Relaxed structures from a DFT study of P on Te's site at the coherent twin boundary on (111) in CdTe (F-43m)

They can include metastable forms and reference structures, such as a clean host or a free molecule. Learned potentials proposed many of the starting structures, and made any amorphous part.

A guest at one site (Cd120PTe119, charge -1), relaxed in r2SCAN:
240
Lattice="13.9106 -8.0313 0 0 16.0625 0 0 0 37.8799" pbc="T T T"
Cd 6.956 -4.016 0.012
Cd 11.596 -4.018 0.02
Cd 0.001 0 0.015
Cd 4.636 0 0.015
Cd 9.274 -0.001 0.012
Cd 2.319 4.014 0.015
Cd 6.952 4.013 0.02
Cd 11.592 4.016 0.012
Cd 0.001 8.031 0.012
Cd 4.637 8.032 0.012
Cd 9.274 8.03 0.012
Cd 2.319 12.051 0.02
Te 6.958 -4.016 2.844
Te 0.002 0.001 2.844
Te 4.635 0.001 2.844
Te 9.275 -0.003 2.844
Te 2.319 4.013 2.844
Te 11.59 4.016 2.844
Te 0.002 8.033 2.844
Te 4.636 8.033 2.844
Te 9.273 8.029 2.844
Te 11.604 -4.023 2.852
Te 6.944 4.009 2.852
Te 2.319 12.06 2.852
Cd 9.278 -5.355 3.803
Cd 2.319 -1.325 3.836
Cd 6.952 -1.337 3.805
Cd 11.595 -1.342 3.803
Cd 0.012 2.67 3.836
Cd 4.626 2.67 3.836
Cd 9.27 2.676 3.803
Cd 2.319 6.688 3.806
Cd 6.953 6.689 3.803
Cd 11.596 6.695 3.806
Cd 0.002 10.712 3.802
Cd 4.636 10.711 3.803
Te 9.282 -5.359 6.633
Te 6.95 -1.335 6.633
Te 11.601 -1.343 6.633
Te 9.266 2.672 6.633
Te 2.319 6.686 6.633
Te 6.948 6.688 6.633
Te 11.599 6.696 6.633
Te 0 10.717 6.633
Te 4.637 10.717 6.633
Te 2.319 -1.283 6.656
Te 0.048 2.649 6.656
Te 4.589 2.649 6.656
Cd 11.618 -6.681 7.598
Cd 4.615 -2.661 7.597
Cd 9.271 -2.675 7.577
Cd 11.592 1.338 7.582
Cd 6.93 1.351 7.597
Cd 0.003 5.326 7.597
Cd 4.635 5.326 7.597
Cd 9.278 5.356 7.577
Cd 2.319 9.365 7.577
Cd 6.956 9.37 7.582
Cd 0.024 13.401 7.597
Cd 2.317 1.339 7.903
Te 11.65 -6.669 10.432
Te 9.273 -2.677 10.419
Te 4.588 -2.639 10.431
P 2.319 1.339 10.413
Te 11.592 1.338 10.424
Te 6.899 1.362 10.432
Te 0.008 5.293 10.432
Te 4.628 5.293 10.432
Te 9.275 5.355 10.418
Te 2.319 9.369 10.418
Te 6.955 9.37 10.424
Te 0.048 13.423 10.432
Cd 2.318 -1.027 11.242
Cd 0.271 2.522 11.244
Cd 4.368 2.522 11.242
Cd 9.305 -5.368 11.339
Cd 11.619 -1.359 11.339
Cd 6.937 -1.328 11.321
Cd 9.243 2.664 11.34
Cd 2.318 6.672 11.321
Cd 6.928 6.672 11.339
Cd 11.61 6.704 11.321
Cd 0.004 10.742 11.339
Cd 4.633 10.743 11.339
Te 2.319 -1.326 14.129
Te 0.01 2.671 14.13
Te 4.626 2.671 14.129
Te 9.275 -5.354 14.189
Te 6.943 -1.332 14.18
Te 11.593 -1.34 14.189
Te 9.272 2.678 14.189
Te 2.319 6.679 14.181
Te 6.955 6.691 14.189
Te 11.604 6.7 14.18
Te 0.001 10.71 14.189
Te 4.635 10.71 14.189
Cd 6.955 -4.006 15.115
Cd 11.621 -4.032 15.096
Cd 0.028 0.016 15.108
Cd 4.61 0.016 15.108
Cd 9.266 -0.005 15.115
Cd 2.318 3.983 15.108
Cd 6.926 3.999 15.096
Cd 11.592 4.025 15.115
Cd 0.009 8.027 15.115
Cd 4.629 8.027 15.115
Cd 9.282 8.026 15.115
Cd 2.318 12.081 15.096
Te 6.956 -4.015 17.969
Te 11.597 -4.018 17.956
Te 0.002 0.001 17.965
Te 4.635 0.001 17.965
Te 9.273 -0.001 17.969
Te 2.319 4.014 17.965
Te 6.951 4.013 17.956
Te 11.592 4.017 17.969
Te 0.001 8.031 17.969
Te 4.636 8.031 17.969
Te 9.274 8.031 17.969
Te 2.318 12.052 17.956
Cd 11.596 -6.692 18.904
Cd 4.635 -2.674 18.904
Cd 9.28 -2.681 18.902
Cd 2.318 1.339 18.908
Cd 6.951 1.339 18.904
Cd 11.592 1.339 18.905
Cd 0.002 5.351 18.904
Cd 4.635 5.351 18.904
Cd 9.268 5.351 18.902
Cd 2.318 9.377 18.902
Cd 6.955 9.37 18.905
Cd 0.002 13.388 18.904
Te 11.592 -6.693 21.756
Te 4.637 -2.677 21.756
Te 9.275 -2.678 21.754
Te 2.318 1.338 21.76
Te 6.955 1.339 21.756
Te 11.592 1.338 21.757
Te 0 5.354 21.756
Te 4.637 5.354 21.756
Te 9.272 5.353 21.754
Te 2.318 9.371 21.754
Te 6.955 9.37 21.757
Te 0 13.385 21.756
Cd 9.274 -5.354 22.7
Cd 2.318 -1.339 22.701
Cd 6.956 -1.339 22.698
Cd 11.592 -1.339 22.7
Cd 0 2.677 22.701
Cd 4.637 2.677 22.701
Cd 9.273 2.677 22.7
Cd 2.318 6.694 22.698
Cd 6.955 6.692 22.7
Cd 11.591 6.692 22.698
Cd 0 10.709 22.7
Cd 4.637 10.709 22.7
Te 9.273 -5.354 25.547
Te 2.318 -1.339 25.549
Te 6.955 -1.339 25.546
Te 11.592 -1.339 25.548
Te 0 2.677 25.549
Te 4.637 2.677 25.549
Te 9.274 2.677 25.548
Te 2.318 6.693 25.546
Te 6.955 6.693 25.548
Te 11.592 6.692 25.546
Te 0 10.708 25.548
Te 4.637 10.708 25.547
Cd 6.955 -4.016 26.5
Cd 11.592 -4.016 26.5
Cd -0.001 -0.001 26.5
Cd 4.637 -0.001 26.5
Cd 9.273 0 26.5
Cd 2.318 4.016 26.5
Cd 6.955 4.016 26.5
Cd 11.592 4.016 26.5
Cd 0 8.031 26.5
Cd 4.636 8.031 26.5
Cd 9.274 8.031 26.5
Cd 2.318 12.046 26.5
Te 6.955 -4.016 29.348
Te 11.592 -4.016 29.349
Te 0 0 29.349
Te 4.637 0 29.349
Te 9.273 0 29.348
Te 2.318 4.016 29.349
Te 6.955 4.016 29.349
Te 11.592 4.016 29.348
Te 0 8.031 29.349
Te 4.637 8.031 29.348
Te 9.274 8.031 29.348
Te 2.318 12.047 29.349
Cd 9.274 -5.354 30.301
Cd 2.318 -1.339 30.301
Cd 6.956 -1.339 30.303
Cd 11.592 -1.339 30.302
Cd 0 2.677 30.301
Cd 4.637 2.677 30.301
Cd 9.274 2.677 30.302
Cd 2.318 6.693 30.303
Cd 6.955 6.693 30.302
Cd 11.592 6.692 30.303
Cd 0 10.708 30.302
Cd 4.637 10.708 30.301
Te 9.274 -5.354 33.14
Te 2.318 -1.339 33.14
Te 6.956 -1.339 33.142
Te 11.592 -1.339 33.14
Te 0 2.677 33.14
Te 4.637 2.677 33.14
Te 9.274 2.677 33.14
Te 2.318 6.693 33.142
Te 6.955 6.692 33.14
Te 11.591 6.692 33.142
Te 0 10.708 33.14
Te 4.637 10.708 33.14
Cd 11.592 -6.693 34.098
Cd 4.637 -2.677 34.098
Cd 9.275 -2.678 34.099
Cd 2.318 1.338 34.096
Cd 6.955 1.338 34.098
Cd 11.592 1.338 34.096
Cd 0 5.354 34.098
Cd 4.637 5.354 34.098
Cd 9.273 5.353 34.099
Cd 2.318 9.371 34.099
Cd 6.955 9.369 34.096
Cd 0 13.385 34.098
Te 11.592 -6.693 36.933
Te 4.637 -2.677 36.933
Te 9.277 -2.679 36.934
Te 2.319 1.338 36.931
Te 6.955 1.338 36.933
Te 11.592 1.338 36.932
Te 0.001 5.354 36.933
Te 4.637 5.354 36.933
Te 9.27 5.352 36.935
Te 2.319 9.373 36.935
Te 6.956 9.369 36.931
Te 0 13.385 36.933

A guest at one site (Cd120PTe119, charge -1), relaxed in r2SCAN:
240
Lattice="13.9106 -8.0313 0 0 16.0625 0 0 0 37.8799" pbc="T T T"
Cd 6.954 -4.013 0.016
Cd 11.596 -4.016 0.016
Cd 0.004 0.003 0.021
Cd 9.27 0.003 0.021
Cd 11.589 4.015 0.016
Cd 0.002 8.029 0.016
Cd 4.637 8.027 0.021
Cd 9.272 8.029 0.016
Cd 2.32 12.05 0.016
Cd 4.637 0.014 0.051
Cd 2.33 4.009 0.051
Cd 6.944 4.009 0.051
Te 6.955 -4.01 2.847
Te 11.597 -4.017 2.846
Te 0.014 0.008 2.848
Te 9.261 0.008 2.848
Te 11.587 4.014 2.847
Te 0.004 8.028 2.847
Te 4.637 8.017 2.848
Te 9.27 8.028 2.847
Te 2.32 12.052 2.846
Te 4.637 0.057 2.872
Te 2.368 3.987 2.872
Te 6.906 3.987 2.872
Cd 9.274 -5.354 3.793
Cd 2.348 -1.328 3.806
Cd 6.926 -1.328 3.806
Cd 11.58 -1.332 3.783
Cd 0.024 2.698 3.806
Cd 9.25 2.698 3.806
Cd 2.313 6.662 3.806
Cd 6.961 6.662 3.806
Cd 11.605 6.7 3.783
Cd 0 10.708 3.793
Cd 4.637 10.695 3.784
Cd 4.637 2.677 4.118
Te 9.274 -5.354 6.63
Te 2.326 -1.277 6.635
Te 6.948 -1.277 6.635
Te 11.593 -1.339 6.62
Te 0.057 2.653 6.635
P 4.637 2.677 6.622
Te 9.217 2.653 6.635
Te 2.368 6.656 6.635
Te 6.907 6.656 6.635
Te 11.592 6.693 6.62
Te 0.001 10.709 6.63
Te 4.637 10.71 6.62
Cd 11.623 -6.681 7.548
Cd 4.637 -2.654 7.524
Cd 9.248 -2.655 7.548
Cd 11.562 1.351 7.548
Cd 2.588 1.494 7.451
Cd 6.687 1.494 7.451
Cd 4.637 5.045 7.45
Cd 0.019 5.343 7.524
Cd 9.255 5.343 7.524
Cd 2.324 9.337 7.548
Cd 6.95 9.337 7.548
Cd 0.026 13.407 7.548
Te 2.337 1.349 10.347
Te 6.937 1.349 10.348
Te 4.637 5.333 10.347
Te 11.599 -6.688 10.403
Te 4.637 -2.679 10.389
Te 9.267 -2.673 10.403
Te 11.585 1.343 10.403
Te -0.001 5.356 10.389
Te 9.275 5.356 10.389
Te 2.318 9.362 10.403
Te 6.956 9.362 10.403
Te 0.007 13.389 10.403
Cd 9.274 -5.354 11.332
Cd 2.329 -1.307 11.313
Cd 6.945 -1.307 11.313
Cd 11.594 -1.339 11.329
Cd 0.032 2.671 11.312
Cd 4.637 2.677 11.341
Cd 9.242 2.671 11.312
Cd 2.341 6.668 11.313
Cd 6.933 6.668 11.313
Cd 11.591 6.692 11.329
Cd 0 10.708 11.331
Cd 4.637 10.711 11.329
Te 9.274 -5.354 14.183
Te 2.321 -1.335 14.171
Te 6.953 -1.335 14.171
Te 11.591 -1.338 14.182
Te 0.005 2.678 14.171
Te 4.637 2.677 14.194
Te 9.269 2.677 14.171
Te 2.321 6.689 14.171
Te 6.953 6.689 14.171
Te 11.593 6.693 14.182
Te 0 10.709 14.183
Te 4.637 10.708 14.182
Cd 6.955 -4.009 15.115
Cd 11.598 -4.018 15.116
Cd 0.004 0.003 15.116
Cd 4.637 0 15.123
Cd 9.27 0.003 15.116
Cd 2.318 4.016 15.123
Cd 6.955 4.016 15.123
Cd 11.586 4.013 15.115
Cd 0.005 8.028 15.115
Cd 4.637 8.027 15.116
Cd 9.269 8.028 15.115
Cd 2.319 12.053 15.115
Te 6.955 -4.015 17.968
Te 11.593 -4.016 17.968
Te 0.001 0.001 17.968
Te 4.637 -0.001 17.974
Te 9.273 0.001 17.968
Te 2.317 4.017 17.974
Te 6.957 4.017 17.974
Te 11.591 4.016 17.968
Te 0.001 8.031 17.968
Te 4.637 8.031 17.968
Te 9.273 8.031 17.968
Te 2.319 12.048 17.968
Cd 11.592 -6.693 18.912
Cd 4.637 -2.678 18.916
Cd 9.274 -2.677 18.912
Cd 2.318 1.339 18.916
Cd 6.955 1.338 18.916
Cd 11.592 1.338 18.912
Cd -0.001 5.355 18.916
Cd 4.637 5.355 18.915
Cd 9.275 5.355 18.916
Cd 2.319 9.37 18.912
Cd 6.955 9.37 18.912
Cd 0 13.386 18.912
Te 11.592 -6.693 21.76
Te 4.637 -2.678 21.763
Te 9.274 -2.677 21.76
Te 2.318 1.338 21.763
Te 6.956 1.338 21.763
Te 11.592 1.339 21.76
Te -0.001 5.355 21.763
Te 4.637 5.355 21.763
Te 9.274 5.355 21.763
Te 2.318 9.37 21.76
Te 6.955 9.37 21.76
Te 0 13.386 21.76
Cd 9.274 -5.354 22.708
Cd 2.318 -1.339 22.71
Cd 6.956 -1.339 22.71
Cd 11.591 -1.338 22.71
Cd -0.001 2.677 22.71
Cd 4.637 2.677 22.71
Cd 9.274 2.677 22.71
Cd 2.318 6.693 22.71
Cd 6.955 6.693 22.71
Cd 11.593 6.693 22.71
Cd 0 10.708 22.708
Cd 4.637 10.707 22.71
Te 9.274 -5.354 25.552
Te 2.318 -1.339 25.553
Te 6.956 -1.339 25.554
Te 11.592 -1.338 25.553
Te -0.001 2.677 25.553
Te 4.637 2.677 25.553
Te 9.274 2.677 25.553
Te 2.318 6.693 25.553
Te 6.955 6.693 25.553
Te 11.592 6.693 25.553
Te 0 10.708 25.552
Te 4.637 10.708 25.553
Cd 6.955 -4.016 26.51
Cd 11.592 -4.016 26.51
Cd 0 0 26.512
Cd 4.637 0 26.51
Cd 9.274 0 26.512
Cd 2.318 4.016 26.51
Cd 6.955 4.016 26.51
Cd 11.592 4.016 26.51
Cd 0 8.031 26.51
Cd 4.637 8.031 26.512
Cd 9.274 8.031 26.51
Cd 2.318 12.046 26.51
Te 6.955 -4.016 29.354
Te 11.592 -4.016 29.354
Te -0.001 0 29.356
Te 4.637 0 29.354
Te 9.274 0 29.356
Te 2.318 4.016 29.354
Te 6.956 4.016 29.354
Te 11.592 4.016 29.354
Te 0 8.031 29.354
Te 4.637 8.032 29.356
Te 9.274 8.031 29.354
Te 2.319 12.047 29.354
Cd 9.274 -5.354 30.311
Cd 2.319 -1.339 30.312
Cd 6.955 -1.339 30.312
Cd 11.593 -1.339 30.314
Cd 0 2.677 30.313
Cd 4.637 2.677 30.31
Cd 9.274 2.677 30.313
Cd 2.318 6.693 30.312
Cd 6.955 6.693 30.313
Cd 11.591 6.692 30.314
Cd 0 10.708 30.311
Cd 4.637 10.71 30.314
Te 9.274 -5.354 33.146
Te 2.318 -1.338 33.147
Te 6.955 -1.338 33.147
Te 11.596 -1.341 33.149
Te 0 2.677 33.147
Te 4.637 2.677 33.144
Te 9.273 2.677 33.147
Te 2.319 6.693 33.147
Te 6.955 6.693 33.147
Te 11.588 6.691 33.149
Te 0 10.708 33.146
Te 4.637 10.713 33.149
Cd 11.592 -6.693 34.106
Cd 4.637 -2.673 34.114
Cd 9.274 -2.677 34.106
Cd 2.32 1.339 34.109
Cd 6.954 1.339 34.109
Cd 11.592 1.338 34.106
Cd 0.004 5.352 34.115
Cd 4.637 5.353 34.109
Cd 9.27 5.352 34.115
Cd 2.319 9.37 34.106
Cd 6.955 9.37 34.106
Cd -0.001 13.386 34.106
Te 4.637 -2.664 36.947
Te 9.276 -2.676 36.937
Te 2.321 1.34 36.938
Te 6.953 1.34 36.938
Te 11.592 1.337 36.937
Te 0.012 5.348 36.947
Te 9.262 5.348 36.947
Te 4.637 5.351 36.938
Te 13.909 5.355 36.937
Te 2.32 9.371 36.937
Te 6.954 9.371 36.937
Te 11.592 9.368 36.937

A guest at one site (Cd120PTe119, charge -1), relaxed in r2SCAN:
240
Lattice="13.9106 -8.0313 0 0 16.0625 0 0 0 37.8799" pbc="T T T"
Cd 6.955 -4.015 0.005
Cd 11.593 -4.016 0.005
Cd 0 0 0.005
Cd 4.637 -0.001 0.003
Cd 9.274 0 0.005
Cd 2.318 4.016 0.003
Cd 6.956 4.016 0.003
Cd 11.591 4.015 0.005
Cd 0.001 8.031 0.005
Cd 4.637 8.031 0.005
Cd 9.273 8.031 0.005
Cd 2.318 12.048 0.005
Te 6.956 -4.014 2.841
Te 11.595 -4.018 2.841
Te 0 -0.001 2.84
Te 4.637 -0.001 2.837
Te 9.275 -0.001 2.84
Te 2.319 4.015 2.837
Te 6.956 4.015 2.837
Te 11.59 4.013 2.841
Te 0.003 8.029 2.841
Te 4.637 8.031 2.84
Te 9.272 8.029 2.841
Te 2.319 12.049 2.841
Cd 9.274 -5.355 3.798
Cd 2.32 -1.336 3.804
Cd 6.955 -1.336 3.804
Cd 11.594 -1.34 3.799
Cd 0.004 2.675 3.804
Cd 4.637 2.676 3.797
Cd 9.271 2.675 3.804
Cd 2.322 6.69 3.804
Cd 6.953 6.69 3.804
Cd 11.592 6.691 3.799
Cd 0.001 10.707 3.798
Cd 4.638 10.709 3.799
Te 9.275 -5.356 6.63
Te 2.321 -1.332 6.635
Te 6.955 -1.332 6.635
Te 11.596 -1.342 6.63
Te 0.009 2.672 6.635
Te 4.639 2.676 6.624
Te 9.267 2.672 6.635
Te 2.326 6.686 6.635
Te 6.95 6.686 6.635
Te 11.591 6.69 6.63
Te 0.001 10.707 6.63
Te 4.638 10.709 6.63
Cd 11.597 -6.693 7.592
Cd 4.638 -2.676 7.6
Cd 9.273 -2.676 7.592
Cd 2.331 1.344 7.625
Cd 6.946 1.343 7.625
Cd 11.59 1.338 7.592
Cd 4.638 5.34 7.625
Cd 0.004 5.351 7.6
Cd 9.272 5.351 7.6
Cd 2.321 9.365 7.592
Cd 6.956 9.365 7.592
Cd 0.004 13.386 7.592
Te 11.599 -6.694 10.428
Te 4.638 -2.664 10.432
Te 9.272 -2.675 10.427
Te 11.589 1.338 10.428
Te 0.015 5.345 10.432
Te 9.263 5.345 10.432
Te 2.322 9.363 10.427
Te 6.955 9.364 10.427
Te 0.005 13.387 10.427
Te 2.368 1.364 10.451
Te 6.908 1.365 10.451
Te 4.639 5.296 10.451
Cd 9.275 -5.356 11.374
Cd 2.313 -1.31 11.388
Cd 6.964 -1.309 11.388
Cd 11.605 -1.347 11.368
Cd 0.025 2.654 11.388
Cd 9.252 2.654 11.388
Cd 2.351 6.682 11.389
Cd 6.927 6.682 11.389
Cd 11.583 6.684 11.369
Cd 0.001 10.706 11.374
Cd 4.638 10.72 11.368
Cd 4.638 2.675 11.693
Te 9.276 -5.355 14.21
Te 2.368 -1.302 14.217
Te 6.909 -1.302 14.217
Te 11.592 -1.339 14.204
Te 0.058 2.698 14.217
P 4.639 2.676 14.198
Te 9.218 2.698 14.217
Te 2.329 6.631 14.218
Te 6.948 6.631 14.217
Te 11.595 6.693 14.205
Te 0.001 10.707 14.21
Te 4.638 10.705 14.204
Cd 4.638 0.31 15.023
Cd 2.588 3.858 15.024
Cd 6.688 3.859 15.025
Cd 6.952 -3.983 15.124
Cd 11.625 -4.029 15.125
Cd 0.021 0.01 15.108
Cd 9.256 0.01 15.108
Cd 11.562 4.002 15.124
Cd 0.028 8.009 15.124
Cd 4.638 8.008 15.108
Cd 9.248 8.01 15.124
Cd 2.324 12.079 15.124
Te 4.637 0.012 17.913
Te 2.33 4.009 17.913
Te 6.945 4.009 17.913
Te 6.955 -4.014 17.974
Te 11.595 -4.016 17.975
Te 0.012 0.007 17.968
Te 9.263 0.006 17.968
Te 11.591 4.015 17.974
Te 0.001 8.029 17.974
Te 4.638 8.018 17.968
Te 9.274 8.029 17.974
Te 2.32 12.048 17.974
Cd 11.6 -6.698 18.901
Cd 9.275 -2.668 18.901
Cd 4.637 -2.643 18.88
Cd 11.586 1.333 18.901
Cd 2.348 1.355 18.893
Cd 6.927 1.354 18.893
Cd 0.03 5.337 18.881
Cd 4.637 5.322 18.893
Cd 9.245 5.337 18.881
Cd 2.327 9.366 18.901
Cd 6.948 9.366 18.901
Cd 0 13.394 18.901
Te 4.637 -2.671 21.74
Te 2.32 1.34 21.75
Te 6.953 1.34 21.749
Te 0.005 5.352 21.741
Te 4.637 5.353 21.75
Te 9.269 5.352 21.741
Te 11.593 -6.693 21.755
Te 9.274 -2.676 21.755
Te 11.592 1.338 21.755
Te 2.319 9.37 21.755
Te 6.954 9.37 21.755
Te -0.001 13.387 21.755
Cd 9.274 -5.354 22.692
Cd 2.321 -1.335 22.69
Cd 6.953 -1.335 22.689
Cd 11.598 -1.342 22.687
Cd 0.004 2.678 22.69
Cd 4.637 2.678 22.694
Cd 9.27 2.678 22.69
Cd 2.32 6.69 22.69
Cd 6.954 6.69 22.69
Cd 11.586 6.689 22.687
Cd 0 10.709 22.692
Cd 4.637 10.716 22.687
Te 9.273 -5.353 25.543
Te 2.318 -1.337 25.541
Te 6.954 -1.337 25.541
Te 11.593 -1.339 25.539
Te -0.001 2.678 25.541
Te 4.636 2.678 25.545
Te 9.273 2.678 25.541
Te 2.318 6.693 25.542
Te 6.954 6.693 25.541
Te 11.59 6.693 25.54
Te -0.001 10.709 25.543
Te 4.636 10.711 25.539
Cd 13.909 -8.031 26.488
Cd 6.954 -4.014 26.49
Cd 11.592 -4.015 26.49
Cd 4.636 0.001 26.491
Cd 9.274 0 26.488
Cd 2.317 4.017 26.491
Cd 6.954 4.017 26.491
Cd 11.591 4.016 26.49
Cd -0.001 8.032 26.49
Cd 4.636 8.034 26.488
Cd 9.272 8.032 26.49
Cd 2.318 12.048 26.49
Te 6.954 -4.015 29.343
Te 11.591 -4.015 29.343
Te -0.001 0.001 29.341
Te 4.636 0.001 29.344
Te 9.273 0.001 29.341
Te 2.317 4.017 29.344
Te 6.955 4.017 29.344
Te 11.591 4.017 29.343
Te -0.001 8.032 29.343
Te 4.636 8.033 29.341
Te 9.273 8.032 29.343
Te 2.317 12.048 29.343
Cd 9.273 -5.353 30.292
Cd 2.317 -1.337 30.292
Cd 6.955 -1.337 30.291
Cd 11.591 -1.337 30.292
Cd -0.001 2.678 30.292
Cd 4.636 2.678 30.292
Cd 9.273 2.678 30.292
Cd 2.318 6.694 30.292
Cd 6.954 6.694 30.292
Cd 11.591 6.694 30.292
Cd -0.001 10.709 30.292
Cd 4.636 10.709 30.292
Te 9.273 -5.354 33.135
Te 2.317 -1.338 33.134
Te 6.955 -1.338 33.134
Te 11.591 -1.338 33.134
Te -0.001 2.678 33.135
Te 4.636 2.678 33.135
Te 9.273 2.678 33.134
Te 2.318 6.694 33.134
Te 6.954 6.694 33.135
Te 11.592 6.694 33.134
Te -0.001 10.709 33.135
Te 4.636 10.709 33.134
Cd 11.591 -6.692 34.088
Cd 4.636 -2.677 34.087
Cd 9.273 -2.677 34.088
Cd 2.317 1.339 34.087
Cd 6.955 1.339 34.087
Cd 11.591 1.339 34.088
Cd -0.001 5.355 34.087
Cd 4.636 5.355 34.087
Cd 9.273 5.355 34.087
Cd 2.318 9.371 34.088
Cd 6.954 9.371 34.088
Cd -0.001 13.386 34.088
Te 11.591 -6.693 36.928
Te 4.637 -2.678 36.926
Te 9.274 -2.677 36.927
Te 2.318 1.338 36.926
Te 6.955 1.338 36.926
Te 11.592 1.338 36.928
Te -0.001 5.354 36.926
Te 4.637 5.354 36.926
Te 9.274 5.354 36.926
Te 2.318 9.37 36.928
Te 6.955 9.37 36.928
Te -0.001 13.385 36.928
